Relaxed crystal structures

InSnF3 (Cm), relaxed in r2SCAN+rVV10:
{"group": "Cm", "cell": {"a": 8.89, "b": 4.154, "c": 6.189, "beta": 122.66}, "sites": [["In", "2a", 0, 0, 0], ["Sn", "2a", 0.4859, 0, 0.4767], ["F", "2a", 0.0701, 0, 0.64], ["F", "2a", 0.5484, 0, 0.8588], ["F", "2a", 0.7519, 0, 0.5947]]}

Ac2SnI2 (R-3m), relaxed in r2SCAN+rVV10:
{"group": "R-3m", "cell": {"a": 4.814, "c": 32.911}, "sites": [["Ac", "6c", 0, 0, 0.3891], ["Sn", "3a", 0, 0, 0], ["I", "6c", 0, 0, 0.2162]]}

SnSiO3 (R-3), relaxed in r2SCAN+rVV10:
{"group": "R-3", "cell": {"a": 4.69, "c": 20.961}, "sites": [["Si", "6c", 0, 0, 0.1667], ["Sn", "6c", 0, 0, 0.3957], ["O", "18f", 0.0003, 0.3714, 0.5466]]}

Ac2CI2 (R-3m), no spin, relaxed in r2SCAN+rVV10:
{"group": "R-3m", "cell": {"a": 4.252, "c": 33.215}, "sites": [["Ac", "6c", 0, 0, 0.3787], ["C", "3a", 0, 0, 0], ["I", "6c", 0, 0, 0.2178]]}
